Relaxed point defects in AsV3Ag4Hg4O16 (Pm)

Each is one defect in a periodic cell, named by the atoms that it adds and removes. Nearby atoms may have rearranged, and its site needn't be the most stable one. Unless it was free, the lattice is the bulk crystal's, which may come from another functional.

O in place of one Ag atom (Ag15As4Hg16O65V12, charge -1), loosely relaxed in r2SCAN:
112
Lattice="-10.1851 -7.1687 -0.0216 10.1851 -7.1687 0.0216 0.0038 -7.1687 10.8928" pbc="T T T"
Hg 0.011 -12.553 0.045
Ag -3.568 -10.755 0.046
Hg 0.007 -5.332 0.021
Ag -3.581 -3.518 0.041
V -3.311 -7.085 0.111
V 6.843 -7.055 0.195
O -1.587 -7.091 0.398
O 8.58 -7.092 0.474
O -3.931 -8.546 0.745
O 6.184 -8.508 0.839
O -3.978 -5.706 0.932
O 6.207 -5.671 1.036
O -1.298 -10.699 1.15
O -1.387 -3.51 1.157
O 3.771 -10.654 1.497
O -6.463 -10.593 1.545
O -8.998 -8.577 1.738
O 1.334 -12.903 1.786
O 1.149 -8.566 1.808
O 1.192 -5.716 1.85
O 3.474 -7.183 2.213
O -6.7 -7.252 2.378
As 1.787 -7.162 2.536
As 1.774 -14.359 2.571
Hg -5.08 -8.9 2.646
Ag 1.608 -10.715 2.69
Hg 5.067 -8.931 2.723
Ag 1.606 -3.527 2.727
Ag -1.517 -14.385 2.81
Hg -5.125 -12.485 2.797
Hg 5.09 -12.547 2.755
V -1.736 -10.715 2.825
Ag -1.603 -7.215 2.751
V -1.795 -3.548 2.839
O -3.462 -10.648 3.031
O 6.663 -10.65 3.134
O -1.232 -5.023 3.522
O -1.155 -12.163 3.554
O -1.079 -9.324 3.61
O 9.102 -9.366 3.658
O -3.736 -7.244 3.912
O 6.499 -7.241 3.948
O 1.194 -14.356 4.156
O 1.413 -7.18 4.197
O -6.351 -12.266 4.502
O 3.982 -12.086 4.493
O 3.909 -9.302 4.584
O -5.6 -9.806 4.666
O -8.654 -10.846 5.036
O 1.569 -10.78 5.059
V 3.314 -10.751 5.301
Hg -0.015 -5.43 5.342
Hg 0.043 -12.574 5.389
V -6.944 -10.878 5.446
Ag -3.432 -10.77 5.42
Ag 3.579 -7.193 5.399
Hg 0.06 -16.116 5.496
Ag 6.66 -10.737 5.49
O -6.593 -9.032 5.47
Hg 0.022 -8.96 5.476
V -3.282 -14.36 5.597
V -3.303 -7.167 5.586
O -1.555 -7.149 5.811
O -1.545 -14.332 5.872
O -3.934 -12.926 6.274
O 6.291 -12.887 6.292
O -3.922 -15.769 6.385
O -3.846 -8.549 6.461
O -1.393 -10.738 6.617
O 8.843 -10.755 6.651
O 3.776 -10.786 6.975
O -6.644 -11.218 7.075
O 1.336 -15.801 7.281
O 1.209 -12.948 7.25
O 1.215 -8.671 7.3
O 1.041 -5.856 7.281
O -6.737 -14.327 7.742
As 1.785 -14.34 8.044
Hg -5.197 -8.96 8.03
As 1.752 -7.212 8.018
Hg 5.035 -12.511 8.119
Ag 1.368 -18.026 8.189
O 3.483 -14.257 8.152
Ag -1.487 -14.237 8.227
Hg -5.061 -12.588 8.199
Ag 1.62 -10.831 8.165
Hg 5.083 -8.963 8.177
Ag -1.624 -7.061 8.198
V -1.802 -17.9 8.294
V -1.822 -10.7 8.29
O -3.548 -10.774 8.578
O 6.652 -10.795 8.586
O -1.213 -16.442 9.001
O -1.111 -12.072 9.05
O -1.243 -9.24 9.013
O -1.112 -19.271 9.077
O -3.695 -14.195 9.321
O 6.454 -14.133 9.423
O 1.19 -14.334 9.648
O -8.811 -14.37 9.656
O 3.928 -16.561 9.863
O -6.268 -16.428 9.945
O -6.291 -12.202 10.05
O 3.969 -12.06 10.094
O 1.549 -17.907 10.542
O 1.558 -10.708 10.519
V 3.292 -17.914 10.739
Ag 3.604 -14.331 10.733
Ag -6.633 -14.32 10.846
V 3.292 -10.658 10.786
Hg -0.053 -8.915 10.84
Hg -0.032 -16.097 10.854

O in place of one Ag atom (Ag15As4Hg16O65V12, charge -3), relaxed in r2SCAN:
112
Lattice="-10.1851 -7.1687 -0.0216 10.1851 -7.1687 0.0216 0.0038 -7.1687 10.8928" pbc="T T T"
Ag -3.589 -10.77 0.026
Ag -3.593 -3.572 0.029
Hg -0.064 -8.961 0.084
Ag -6.367 -7.173 0.068
V 6.968 -7.167 0.128
Hg -0.064 -5.379 0.084
V -3.268 -7.17 0.156
O -1.565 -7.167 0.528
O 8.693 -7.167 0.468
O -3.947 -8.592 0.849
O 6.282 -8.579 0.846
O 6.279 -5.759 0.849
O -3.951 -5.751 0.851
O -1.365 -10.802 1.088
O -1.367 -3.54 1.086
O -6.413 -10.774 1.545
O 3.777 -10.736 1.56
O -8.97 -8.607 1.741
O 1.217 -12.905 1.766
O 1.244 -8.596 1.854
O 1.25 -5.746 1.851
O 3.557 -7.174 2.125
O -6.767 -7.174 2.42
As 1.71 -14.341 2.555
As 1.875 -7.172 2.55
Hg 4.986 -12.514 2.713
Ag 1.494 -10.787 2.706
Hg -5.197 -8.997 2.687
Hg 5.134 -8.931 2.72
Hg 5.131 -5.412 2.723
Ag 1.492 -3.555 2.707
Ag -1.428 -14.339 2.79
V -1.839 -10.76 2.766
V -1.84 -3.584 2.764
O -3.588 -10.783 3.053
O 6.596 -10.73 3.076
Ag -1.748 -7.171 3.219
O -1.279 -9.326 3.439
O -1.275 -5.016 3.436
O -1.145 -12.111 3.592
O 9.038 -9.401 3.61
O -4.132 -7.17 3.813
O 6.555 -7.17 3.841
O 1.06 -14.343 4.118
O 1.617 -7.171 4.209
O 3.727 -11.86 4.429
O -6.44 -9.658 4.413
O -6.318 -12.374 4.505
O 3.865 -9.143 4.52
O -8.758 -10.997 5.132
O 1.421 -10.51 5.156
V -6.963 -10.983 5.287
V 3.216 -10.53 5.304
Hg 0.043 -16.162 5.432
Hg 0.043 -12.516 5.434
Ag -3.494 -10.719 5.436
V -3.234 -14.338 5.51
Ag 6.691 -10.79 5.462
Hg 0.087 -8.853 5.535
V -4.598 -7.172 5.514
Hg 0.09 -5.482 5.534
Ag 3.592 -7.176 5.628
O 3.977 -14.343 5.678
O -1.149 -7.166 5.74
O -1.504 -14.339 5.846
O -3.894 -12.927 6.222
O 6.289 -8.582 6.241
O 6.184 -12.878 6.369
O -3.989 -8.629 6.351
O -1.373 -10.831 6.598
O 8.815 -10.671 6.623
O -6.373 -10.909 6.909
O 3.81 -10.604 6.925
O 1.392 -15.769 7.18
O 1.391 -12.91 7.18
O -8.72 -12.92 7.528
O 1.467 -8.59 7.548
Ag -2.024 -7.167 7.75
O -6.454 -14.339 7.98
As 1.738 -14.339 8.047
Hg 4.975 -12.5 8.082
Hg -5.204 -9.007 8.059
Ag 1.603 -17.878 8.166
Hg -4.995 -16.141 8.192
Ag -1.455 -14.337 8.195
Hg -4.992 -12.535 8.194
Ag 1.604 -10.801 8.166
V -1.787 -17.887 8.274
V -1.784 -10.785 8.273
As 1.998 -7.17 8.281
O 3.384 -14.338 8.48
O -3.524 -10.826 8.564
O 6.657 -10.679 8.583
O -1.17 -19.322 8.979
O -1.114 -16.508 9.034
O -1.107 -12.165 9.028
O -1.166 -9.35 8.977
O -3.615 -14.336 9.348
O 6.612 -14.335 9.349
O 0.862 -14.34 9.51
O -8.603 -14.34 9.916
O 4.055 -16.635 9.965
O 4.056 -12.046 9.972
O -6.302 -16.456 10.061
O -6.304 -12.227 10.059
O 1.576 -17.868 10.554
O 1.576 -10.813 10.553
Hg 0.037 -19.734 10.772
V 3.314 -17.952 10.787
Ag 3.609 -14.341 10.767
V 3.313 -10.729 10.792
Hg 0.035 -8.943 10.771

O in place of one Hg atom (Ag16As4Hg15O65V12, charge +2), loosely relaxed in r2SCAN:
112
Lattice="-10.1851 -7.1687 -0.0216 10.1851 -7.1687 0.0216 0.0038 -7.1687 10.8928" pbc="T T T"
Ag -3.438 -10.732 0.057
Ag -3.568 -3.521 0.078
V -3.388 -7.215 0.206
Hg -0.134 -1.745 0.156
V 6.885 -7.08 0.25
O -1.658 -7.241 0.416
O 1.147 -13.387 0.557
O 8.55 -7.217 0.669
O 6.077 -8.489 0.86
O -4.003 -5.717 0.885
O -4.044 -8.587 1
O 6.188 -5.664 0.978
O -1.479 -3.413 1.227
O -1.492 -10.495 1.253
O 3.352 -10.804 1.452
O -6.491 -10.658 1.557
O 1.118 -8.716 1.776
O 0.965 -5.879 1.8
O 1.029 -13.18 1.938
O -6.787 -7.298 2.047
O -9.088 -8.82 2.062
O 3.406 -7.145 2.088
As 1.736 -7.274 2.451
Ag 1.423 -10.897 2.605
As 1.826 -14.628 2.742
Hg 5.003 -8.933 2.652
Ag -1.692 -7.014 2.734
Hg -5.069 -5.381 2.653
Ag 1.604 -3.847 2.72
Hg -5.155 -12.489 2.755
Ag -1.576 -14.03 2.923
V -1.79 -10.604 2.913
Hg -5.057 -8.983 2.911
V -1.859 -3.397 2.907
O 6.606 -10.614 3.178
O -3.491 -10.778 3.292
O -0.86 -11.945 3.554
O -1.255 -9.121 3.639
O -1.24 -4.872 3.575
O 8.939 -9.142 3.698
O -3.696 -14.19 3.994
O -3.662 -7.199 4.053
O 1.477 -7.226 4.123
O 1.609 -14.359 4.374
O 4.038 -12.221 4.442
O 3.958 -9.378 4.478
O -6.285 -12.138 4.603
O -6.266 -9.366 4.729
O 1.647 -10.888 4.965
O -8.699 -10.778 4.991
Ag 3.773 -7.187 5.134
V 3.356 -10.815 5.234
Hg -0.068 -5.481 5.242
Hg -0.022 -8.965 5.34
Ag 3.834 -14.307 5.431
V -7.016 -10.781 5.401
Hg -0.061 -16.066 5.496
Hg -0.007 -12.5 5.54
Ag 6.483 -10.74 5.526
Ag -3.57 -10.761 5.613
V -3.325 -14.256 5.677
V -3.265 -7.16 5.734
O -1.597 -14.187 5.964
O -1.56 -7.118 6.072
O -3.931 -15.719 6.339
O 6.217 -12.9 6.416
O -4.031 -12.879 6.474
O 8.657 -10.615 6.528
O -3.944 -8.592 6.456
O -1.368 -10.718 6.664
O 1.367 -5.97 6.827
O 3.806 -10.823 6.896
O 1.381 -8.843 6.938
O -6.831 -10.887 7.135
O 1.233 -15.82 7.224
O 1.182 -12.96 7.327
O -6.564 -14.506 7.526
As 1.933 -7.391 7.623
O 3.501 -14.349 7.791
As 1.789 -14.412 7.997
Ag 1.432 -18.603 8.202
V -1.7 -17.865 8.194
Hg -4.992 -16.207 8.234
Ag 1.706 -10.843 8.201
Hg -5.058 -8.978 8.206
Ag -1.591 -14.216 8.313
Hg -5.119 -12.57 8.279
Hg 5.118 -12.552 8.265
V -1.715 -10.645 8.343
O -3.422 -10.735 8.638
O -0.651 -19.186 8.713
O 6.786 -10.83 8.686
Ag -1.163 -6.953 8.672
O -1.135 -16.398 8.893
O -1.083 -9.164 9.005
O -1.038 -12.063 9.095
O 1.355 -7.308 9.227
O -3.764 -14.429 9.421
O 6.706 -14.172 9.422
O 1.441 -14.418 9.667
O -6.315 -16.283 10.04
O -6.382 -12.287 9.967
O 3.924 -11.98 10.013
O 1.593 -17.68 10.088
O 4.152 -16.606 10.052
V 3.231 -17.944 10.637
Ag 3.685 -14.304 10.644
O 1.547 -10.6 10.576
Hg -0.054 -16.162 10.804
Ag -7.353 -14.525 10.769
Hg 0.022 -12.594 10.839
V 3.274 -10.601 10.809

O in place of one Hg atom (Ag16As4Hg15O65V12, charge -2), loosely relaxed in r2SCAN:
112
Lattice="-10.1851 -7.1687 -0.0216 10.1851 -7.1687 0.0216 0.0038 -7.1687 10.8928" pbc="T T T"
Hg -0.012 -12.541 0.026
Hg 0.017 -5.366 0.062
V -3.318 -7.241 0.161
V 6.824 -7.13 0.191
Ag -3.616 -3.467 0.158
O -1.576 -7.197 0.253
O 8.554 -7.157 0.459
O -4.161 -5.632 0.505
O -3.896 -8.743 0.748
O 6.149 -8.54 0.905
O 6.199 -5.717 0.971
O -1.392 -10.755 1.166
O -1.36 -3.577 1.21
O -6.444 -10.64 1.546
O 3.54 -10.52 1.478
O 1.186 -12.889 1.823
O -9.095 -8.555 1.804
O -3.738 -6.291 1.772
O 1.089 -8.506 1.858
O 1.225 -5.68 1.866
O -6.735 -7.202 2.281
O 3.477 -7.18 2.31
As 1.772 -14.327 2.55
As 1.783 -7.136 2.581
Hg -5.118 -12.499 2.737
Hg -5.075 -8.803 2.683
Ag -1.592 -14.423 2.802
V -1.818 -10.753 2.838
Ag 1.606 -10.72 2.778
Hg 5.022 -9.107 2.757
Ag -1.546 -7.215 2.771
Ag 1.611 -3.498 2.755
V -1.764 -3.59 2.898
O -3.545 -10.668 3.123
O 6.736 -10.63 3.17
O -1.242 -12.21 3.568
O -1.098 -9.381 3.582
O -1.182 -5.063 3.621
O 9.151 -9.37 3.664
O 6.437 -7.221 3.939
O -3.558 -7.567 4.062
O 1.371 -14.317 4.206
O 1.421 -7.129 4.245
O -6.228 -12.146 4.536
O -6.239 -9.313 4.624
O 3.878 -9.323 4.601
O 3.858 -12.102 4.701
Ag 3.804 -14.263 5.149
O -8.598 -10.756 5.09
O 1.479 -10.741 5.128
V -6.863 -10.742 5.334
Hg -0.022 -12.574 5.382
V 3.243 -10.732 5.401
Ag 3.659 -7.16 5.353
Hg -0.018 -5.408 5.425
Hg 0.025 -16.107 5.485
Ag -3.542 -10.854 5.472
Ag 6.497 -10.911 5.461
Hg 0.018 -8.956 5.464
V -3.327 -14.397 5.584
V -3.242 -7.36 5.701
O -1.589 -14.345 5.86
O -1.505 -7.27 5.994
O 6.225 -13.067 6.308
O -3.991 -12.992 6.319
O 6.249 -8.666 6.349
O -3.861 -8.76 6.528
O 8.791 -10.829 6.621
O -1.392 -10.821 6.674
O -6.427 -10.808 6.997
O 3.724 -10.711 7.085
O 1.192 -15.748 7.298
O 1.131 -12.907 7.262
O 1.217 -8.59 7.325
O 1.145 -5.761 7.271
O -6.699 -14.278 7.722
O 3.475 -14.28 7.672
As 1.791 -14.301 7.987
As 1.792 -7.15 8.027
Ag 1.557 -17.955 8.101
Hg 5.013 -12.523 8.114
Hg 5.055 -16.156 8.223
Ag -1.642 -14.293 8.219
Ag 1.541 -10.774 8.186
Hg 5.082 -8.959 8.194
V -1.824 -17.956 8.263
Hg -5.071 -12.57 8.261
V -1.79 -10.795 8.346
Ag -1.561 -7.145 8.327
O 6.625 -10.832 8.534
O -3.507 -10.849 8.642
O -1.248 -16.496 8.952
O -1.149 -19.326 9.081
O -1.106 -12.188 9.104
O -1.179 -9.34 9.065
O -3.821 -14.351 9.351
O 6.416 -14.253 9.417
O -8.77 -14.293 9.663
O 1.433 -14.294 9.651
O 3.83 -16.354 9.938
O -6.301 -16.399 9.998
O -6.407 -12.02 9.974
O 3.964 -12.059 10.05
O 1.423 -17.791 10.449
O 1.564 -10.712 10.549
V 3.169 -17.762 10.724
Hg -0.045 -16.08 10.832
Ag -6.539 -14.187 10.839
Ag 3.611 -14.208 10.83
V 3.3 -10.655 10.795
Ag -3.548 -18.008 10.864
Hg -0.028 -8.931 10.879

O in place of one Hg atom (Ag16As4Hg15O65V12, charge +1, atomic moments summing to 0.9 μB), loosely relaxed in r2SCAN:
112
Lattice="-10.1851 -7.1687 -0.0216 10.1851 -7.1687 0.0216 0.0038 -7.1687 10.8928" pbc="T T T"
Ag -3.448 -10.699 0.08
Ag -3.545 -3.482 0.06
Hg -0.071 -1.718 0.065
V -3.341 -7.171 0.176
V 6.924 -7.077 0.242
O -1.606 -7.214 0.398
O 8.601 -7.217 0.627
O 1.338 -13.144 0.657
O -3.996 -8.547 0.943
O 6.117 -8.473 0.866
O -3.949 -5.682 0.883
O 6.25 -5.665 0.992
O -1.417 -3.406 1.194
O -1.451 -10.514 1.269
O 3.44 -10.703 1.429
O -6.46 -10.639 1.566
O 1.098 -8.593 1.753
O 1.093 -5.751 1.778
O 1.211 -13 2.009
O -9.084 -8.66 2
O 3.435 -7.135 2.141
O -6.693 -7.298 2.224
As 1.748 -7.186 2.458
Hg -5.04 -5.37 2.639
Hg -5.156 -12.495 2.749
Ag 1.499 -10.672 2.672
Hg 5.002 -8.932 2.67
Ag -1.635 -7.124 2.729
Ag 1.612 -3.688 2.737
As 1.881 -14.555 2.781
Ag -1.601 -14.223 2.894
V -1.813 -10.652 2.915
Hg -5.067 -8.98 2.899
V -1.837 -3.445 2.865
O 6.622 -10.597 3.131
O -3.549 -10.721 3.249
O -1.268 -4.947 3.512
O -1.05 -12.065 3.568
O -1.213 -9.211 3.683
O 9.004 -9.246 3.71
O -3.672 -7.233 4.011
O 6.368 -7.129 4.022
O 1.439 -7.161 4.122
O 1.543 -14.34 4.403
O 4.029 -12.224 4.412
O 3.909 -9.391 4.499
O -6.287 -12.129 4.604
O -6.325 -9.365 4.779
O 1.613 -10.925 4.969
O -8.728 -10.804 5.013
V 3.33 -10.844 5.232
Ag 3.694 -7.194 5.21
Hg -0.11 -5.463 5.247
V -7.037 -10.796 5.415
Hg -0.023 -8.97 5.392
Hg -0.066 -16.104 5.548
Ag 3.795 -14.291 5.453
Hg -0.051 -12.545 5.493
Ag 6.487 -10.805 5.479
Ag -3.568 -10.839 5.576
V -3.381 -14.34 5.662
V -3.293 -7.194 5.694
O -1.646 -14.267 5.888
O -1.594 -7.126 6.047
O 6.16 -12.959 6.385
O -4.048 -12.944 6.444
O -3.94 -8.652 6.407
O 6.226 -8.633 6.401
O 8.64 -10.698 6.512
O -1.395 -10.782 6.649
O 3.779 -10.878 6.892
O 1.293 -5.982 6.874
O 1.365 -8.844 6.979
O -6.838 -10.93 7.156
O 1.241 -15.835 7.257
O 1.13 -12.981 7.304
O -6.642 -14.476 7.613
As 1.852 -7.383 7.711
O 3.479 -14.32 7.804
As 1.77 -14.403 8.009
Hg -5.075 -8.997 8.127
Ag 1.423 -18.612 8.227
V -1.726 -17.898 8.191
Hg -5.008 -16.217 8.225
Ag 1.687 -10.882 8.203
Ag -1.59 -14.189 8.264
Hg -5.127 -12.581 8.263
Hg 5.106 -12.568 8.283
V -1.746 -10.673 8.326
O -3.451 -10.787 8.62
O 6.779 -10.91 8.695
Ag -1.224 -6.947 8.659
O -0.676 -19.183 8.764
O -1.186 -16.405 8.851
O -1.152 -9.167 8.954
O -1.039 -12.058 9.11
O 1.249 -7.309 9.295
O -3.734 -14.364 9.395
O 6.715 -14.159 9.409
O 1.417 -14.392 9.675
O 4.201 -16.575 9.995
O -6.227 -16.37 10.011
O -6.361 -12.255 9.989
O 1.63 -17.621 10.087
O 3.891 -12.045 10.055
V 3.267 -17.888 10.625
O 1.567 -10.559 10.561
Ag -7.112 -14.408 10.726
Ag 3.678 -14.342 10.676
Hg -0.073 -16.161 10.768
V 3.299 -10.62 10.811
Hg 0.028 -12.549 10.867

O in place of one Hg atom (Ag16As4Hg15O65V12, charge -1, atomic moments summing to 0.9 μB), loosely relaxed in r2SCAN:
112
Lattice="-10.1851 -7.1687 -0.0216 10.1851 -7.1687 0.0216 0.0038 -7.1687 10.8928" pbc="T T T"
Hg -0.019 -12.533 0.049
Ag -3.577 -10.817 0.014
Hg 0.054 -5.364 0.042
Ag -3.473 -3.416 0.143
V -3.317 -7.231 0.155
V 6.826 -7.122 0.193
O -1.613 -7.185 0.354
O 8.552 -7.143 0.464
O -4.132 -5.511 0.527
O -3.924 -8.693 0.783
O 6.159 -8.547 0.902
O 6.184 -5.719 0.974
O -1.423 -10.741 1.151
O -1.428 -3.6 1.218
O 3.599 -10.547 1.456
O -6.453 -10.644 1.562
O -3.795 -6.14 1.73
O 1.229 -12.879 1.811
O -9.123 -8.54 1.799
O 1.083 -8.534 1.823
O 1.199 -5.698 1.854
O -6.715 -7.239 2.223
O 3.463 -7.196 2.274
As 1.794 -14.329 2.532
As 1.772 -7.158 2.555
Hg -5.125 -12.528 2.749
Hg -5.123 -8.893 2.726
Ag 1.57 -3.501 2.738
Ag -1.583 -14.441 2.806
V -1.823 -10.758 2.83
Ag 1.653 -10.721 2.758
Hg 5.028 -9.092 2.762
Ag -1.597 -7.231 2.792
V -1.781 -3.599 2.922
O -3.554 -10.685 3.128
O 6.726 -10.64 3.223
O -1.23 -12.218 3.545
O -1.112 -9.386 3.575
O -1.201 -5.082 3.628
O 9.159 -9.385 3.67
O -3.591 -7.542 4.032
O 6.442 -7.237 3.951
O 1.413 -14.319 4.19
O 1.409 -7.156 4.216
O -6.234 -12.158 4.542
O 3.879 -9.322 4.605
O 3.858 -12.099 4.677
O -6.267 -9.319 4.661
Ag 3.803 -14.257 5.142
O -8.623 -10.783 5.071
O 1.476 -10.733 5.119
Hg -0.007 -12.581 5.345
V -6.895 -10.761 5.335
Ag 3.634 -7.165 5.342
V 3.241 -10.736 5.395
Hg -0.033 -5.418 5.426
Hg 0.03 -16.107 5.483
Ag 6.489 -10.892 5.507
Ag -3.512 -10.843 5.47
Hg 0.018 -8.972 5.464
V -3.326 -14.4 5.598
V -3.255 -7.354 5.681
O -1.59 -14.348 5.859
O -1.516 -7.296 5.972
O 6.239 -13.067 6.313
O -3.983 -12.982 6.33
O 6.252 -8.665 6.369
O -3.874 -8.754 6.51
O -1.428 -10.829 6.707
O 8.785 -10.805 6.663
O -6.479 -10.82 7.005
O 3.719 -10.72 7.079
O 1.104 -12.911 7.245
O 1.198 -15.749 7.285
O 1.189 -8.607 7.348
O 1.126 -5.777 7.263
O -6.712 -14.293 7.71
O 3.476 -14.26 7.654
As 1.792 -14.295 7.966
As 1.779 -7.161 8.022
Ag 1.509 -17.958 8.104
Hg 5.024 -12.519 8.122
Hg 5.04 -16.146 8.193
Ag -1.592 -14.286 8.207
Hg -5.113 -12.535 8.167
Ag 1.544 -10.791 8.183
Hg 5.061 -8.968 8.19
V -1.819 -17.931 8.304
Ag -1.57 -7.125 8.304
V -1.795 -10.797 8.38
O 6.629 -10.812 8.579
O -3.513 -10.85 8.721
O -1.223 -16.469 9.007
O -1.146 -19.312 9.097
O -1.097 -12.191 9.138
O -1.187 -9.333 9.082
O -3.759 -14.363 9.376
O 6.428 -14.245 9.418
O 1.441 -14.294 9.635
O -8.758 -14.279 9.665
O 3.862 -16.379 9.924
O -6.273 -16.386 10.02
O -6.296 -12.059 9.969
O 3.973 -12.049 10.061
O 1.488 -17.851 10.443
O 1.578 -10.692 10.549
V 3.226 -17.801 10.705
Hg 0.002 -16.09 10.814
Ag -6.571 -14.169 10.797
Ag 3.628 -14.222 10.795
V 3.311 -10.646 10.802
Hg -0.003 -8.902 10.853

O in place of one V atom (Ag16As4Hg16O65V11, charge +1), loosely relaxed in r2SCAN:
112
Lattice="-10.1851 -7.1687 -0.0216 10.1851 -7.1687 0.0216 0.0038 -7.1687 10.8928" pbc="T T T"
Hg -0.121 -1.789 0.046
Hg 0.17 -8.913 0.116
V 6.88 -7.041 0.081
Hg 0.055 -5.418 0.229
O -3.85 -8.471 0.536
O 8.608 -7.129 0.465
O -1.128 -7.183 0.614
O 6.12 -8.358 0.773
O 6.256 -5.583 0.81
O -1.523 -10.697 0.996
O -1.471 -3.454 1.201
O -6.414 -10.707 1.498
O 3.778 -10.743 1.561
O 1.21 -12.945 1.731
O -8.902 -8.62 1.717
O -3.287 -5.668 1.701
O 1.608 -5.774 1.983
O 1.483 -8.64 2.052
O -6.661 -7.159 2.198
Ag -2.225 -7.279 2.309
As 1.81 -14.351 2.498
O 3.772 -7.248 2.541
Hg -5.27 -8.944 2.604
Hg -5.028 -12.478 2.686
Ag 1.58 -10.858 2.702
V -1.855 -10.527 2.656
Ag -1.539 -14.136 2.811
Hg 5.165 -8.946 2.812
As 2.037 -7.21 2.762
Ag 1.566 -3.569 2.752
Hg 5.21 -12.494 2.913
V -1.798 -3.439 2.893
O -3.595 -10.525 2.979
O -1.234 -8.948 3.16
O 6.662 -10.425 3.303
O -1.126 -11.816 3.505
O 9.147 -9.206 3.582
O -1.155 -4.85 3.637
O -3.583 -7.477 3.815
O -3.617 -14.168 4.005
O 1.404 -14.298 4.143
O 1.601 -7.158 4.412
O 3.78 -12.149 4.452
O -6.121 -12.042 4.571
O 3.76 -9.375 4.748
O -6.243 -9.245 4.655
O 1.375 -10.772 5.141
O -8.584 -10.708 5.076
Hg 0.058 -8.909 5.158
Ag 3.574 -14.278 5.34
Ag -3.603 -10.791 5.375
V 3.151 -10.805 5.366
V -6.858 -10.681 5.352
Ag 3.856 -7.072 5.407
Hg 0.031 -5.368 5.377
Hg 0.036 -16.051 5.461
Hg -0.13 -12.524 5.514
V -3.189 -7.313 5.539
Ag 6.681 -10.792 5.591
V -3.247 -14.274 5.682
O -1.466 -7.302 5.82
O -1.511 -14.251 5.955
O 6.322 -13.027 6.131
O -3.895 -15.733 6.329
O -3.864 -8.638 6.388
O -3.939 -12.903 6.48
O -1.567 -10.775 6.601
O 8.84 -10.749 6.641
O 3.682 -10.927 7.023
O -6.461 -10.695 7.041
O 1.105 -8.593 7.233
O 1.191 -5.735 7.231
O 1.227 -15.723 7.293
O 1.309 -12.892 7.273
O 3.574 -14.358 7.736
O -6.738 -14.383 7.757
As 1.861 -14.312 8.026
Hg 4.863 -9.161 7.981
As 1.725 -7.19 7.952
Hg 5.103 -12.633 8.129
Hg -5.278 -12.462 8.127
Ag 1.492 -17.902 8.167
Ag 1.322 -10.73 8.178
Hg -5.004 -8.979 8.248
Ag -1.468 -7.272 8.212
V -1.849 -17.941 8.261
V -1.843 -10.852 8.295
O 6.566 -10.856 8.493
O -3.542 -10.824 8.806
Ag -1.588 -14.419 8.88
O -1.209 -12.322 8.931
O -1.181 -19.354 8.993
O -1.266 -16.521 9.026
O -1.078 -9.481 9.015
O -3.862 -14.814 9.31
O 6.524 -14.235 9.262
O -8.846 -14.331 9.6
O 1.515 -14.345 9.688
O 3.731 -9.404 9.943
O 3.938 -16.548 10.036
O -6.252 -12.218 10.077
O 3.834 -12.196 10.061
O 1.526 -17.842 10.586
O -4.299 -14.639 10.577
Ag -6.746 -14.428 10.627
O 1.401 -10.901 10.635
Hg -0.031 -19.698 10.829
V 3.3 -17.922 10.822
Ag -3.823 -17.814 10.845
V 3.172 -10.817 10.787
Ag 3.657 -14.377 10.889
Ag -3.351 -11.643 10.855
